Relaxed structures: P42/mnm IrO2(101) on P-3m1 Ti2O(01-11)

2 cells of IrO2(101) on 3 of Ti2O(01-11), with [1-1-1] along [10-1-1]; the film is strained by −0.4% and −1.1% in the plane and +0.6% along its normal. The learned potential PET-MAD placed the film on the substrate, for up to three pairs of terminations. DFT then relaxed up to 6 Å on each side of the interface, with the rest of the substrate held and the rest of the film rigid, and the same atoms of each slab alone.

The interface (20 Ir, 58 O and 36 Ti atoms), relaxed in r2SCAN+rVV10:
114
Lattice="4.4222 5.4488 0 -4.4222 5.4488 0 0 0 38.4" pbc="T T F"
O 0.003 0.658 6.599
O -1.471 6.107 6.599
O 1.477 6.107 6.599
Ti -1.47 2.073 6.689
Ti 1.478 2.073 6.689
Ti 0.004 7.521 6.689
Ti -2.951 4.588 6.934
Ti -0.003 4.588 6.934
Ti 2.946 4.588 6.934
Ti 0.001 0.844 8.833
Ti -1.473 6.292 8.833
Ti 1.475 6.292 8.833
O -2.95 4.769 8.997
O -0.001 4.769 8.997
O 2.947 4.769 8.997
Ti -1.478 3.26 9.127
Ti 1.47 3.26 9.127
Ti -0.004 8.709 9.127
Ti -2.948 5.127 11.088
Ti 0 5.127 11.088
Ti 2.949 5.127 11.088
O -1.474 3.589 11.221
O 1.474 3.589 11.221
O 0 9.038 11.221
Ti 0 2.044 11.365
Ti -1.474 7.493 11.365
Ti 1.474 7.493 11.365
Ti -1.474 3.937 13.333
Ti 1.474 3.937 13.333
Ti 0 9.386 13.333
O -0.001 2.397 13.511
O -1.478 7.848 13.488
O 1.478 7.852 13.501
Ti -2.95 6.317 13.602
Ti 0.002 6.303 13.576
Ti 2.942 6.323 13.603
O 0.011 6.638 15.608
Ti -1.461 8.149 15.62
Ti 0.011 2.753 15.695
O 2.941 6.686 15.738
Ti 1.42 8.192 15.734
Ti -1.452 5.102 15.829
Ti 1.454 5.098 15.791
O -2.949 6.673 15.757
Ti 0.013 10.57 15.78
O 1.468 5.49 17.711
O -1.361 5.597 17.703
O 4.365 5.492 17.775
Ti 2.955 6.947 17.93
Ti 3.024 4.013 18.008
Ti -2.99 6.889 18.127
Ti -2.985 4.173 18.241
Ti 0.001 4.17 18.392
Ti 0.038 6.916 18.599
O -1.581 4.17 19.605
O 2.199 7.014 19.622
O -1.847 7.08 19.634
O 2.603 4.312 19.754
Ir -0.645 2.618 20.399
Ir -2.824 5.511 20.482
Ir 1.234 5.483 20.547
Ir -0.626 8.364 20.521
O 0.209 1.143 21.348
O 0.529 3.878 21.42
O 0.141 6.773 21.449
O 0.693 9.477 21.409
O -1.587 2.538 22.36
O 2.385 5.282 22.39
O -1.572 8.059 22.422
O -2.009 5.334 22.464
Ir -0.69 0.977 23.163
Ir -2.856 3.74 23.196
Ir 1.496 3.724 23.196
Ir -0.7 6.497 23.222
O 0.647 2.134 24.015
O 0.173 4.893 24.023
O 0.664 7.627 24.026
O 0.196 10.318 24.024
O -2.018 3.516 24.973
O 2.38 3.532 24.966
O 2.876 6.247 24.951
O -1.537 6.256 24.993
Ir 1.526 1.94 25.794
Ir -0.684 4.665 25.794
Ir 3.738 4.665 25.794
Ir 1.526 7.389 25.794
O 0.208 3.097 26.626
O -3.788 5.82 26.624
O 0.635 5.82 26.624
O 0.208 8.546 26.626
O -1.553 4.447 27.572
O 2.869 4.447 27.572
O -2.032 7.173 27.573
O 2.391 7.173 27.573
Ir -0.703 2.859 28.406
Ir -2.88 5.583 28.406
Ir 1.542 5.583 28.406
Ir -0.703 8.308 28.406
O 0.163 1.262 29.188
O 0.681 3.983 29.187
O 0.163 6.711 29.188
O 0.681 9.432 29.187
O -1.563 2.611 30.194
O -2.026 5.336 30.196
O 2.396 5.336 30.196
O -1.563 8.06 30.194
Ir -0.571 0.994 30.987
Ir -3.014 3.719 30.988
Ir 1.408 3.719 30.988
Ir -0.571 6.443 30.987
O 0.664 2.191 31.807
O 0.17 4.916 31.81
O 0.664 7.639 31.807
O 0.17 10.365 31.81

The strained slab of P42/mnm IrO2(101) alone (20 Ir and 40 O atoms), relaxed in r2SCAN+rVV10:
60
Lattice="4.4222 5.4488 0 -4.4222 5.4488 0 0 0 25.6" pbc="T T F"
O -1.561 4.415 6.832
O 2.861 4.415 6.832
O -2.045 7.139 6.832
O 2.377 7.139 6.832
Ir -0.799 2.896 7.615
Ir -2.808 5.62 7.615
Ir 1.615 5.62 7.614
Ir -0.799 8.344 7.615
O 0.174 1.27 8.396
O 0.642 3.995 8.397
O 0.174 6.719 8.397
O 0.642 9.444 8.397
O -1.528 2.622 9.414
O -2.078 5.346 9.414
O 2.344 5.346 9.414
O -1.528 8.071 9.414
Ir -0.676 1.02 10.186
Ir -2.93 3.745 10.187
Ir 1.492 3.745 10.186
Ir -0.676 6.469 10.187
O 0.669 2.145 11.02
O 0.148 4.87 11.02
O 0.669 7.594 11.02
O 0.148 10.318 11.02
O -2.05 3.53 11.975
O 2.372 3.53 11.974
O -1.556 6.255 11.975
O 2.866 6.255 11.975
Ir 1.513 1.944 12.799
Ir -0.697 4.668 12.799
Ir 3.725 4.668 12.799
Ir 1.513 7.393 12.799
O 0.195 3.101 13.631
O -3.8 5.824 13.629
O 0.622 5.824 13.629
O 0.196 8.55 13.631
O -1.566 4.451 14.577
O 2.857 4.451 14.577
O -2.044 7.176 14.579
O 2.378 7.176 14.579
Ir -0.716 2.863 15.412
Ir -2.893 5.587 15.412
Ir 1.529 5.587 15.412
Ir -0.716 8.312 15.412
O 0.15 1.266 16.193
O 0.668 3.987 16.192
O 0.15 6.715 16.193
O 0.668 9.435 16.192
O -1.575 2.615 17.199
O -2.039 5.34 17.201
O 2.384 5.34 17.201
O -1.575 8.064 17.199
Ir -0.584 0.998 17.992
Ir 1.395 3.723 17.993
Ir -0.584 6.447 17.992
Ir 1.395 9.172 17.993
O 0.651 2.194 18.812
O 0.157 4.919 18.816
O 0.651 7.643 18.812
O 0.157 10.368 18.816
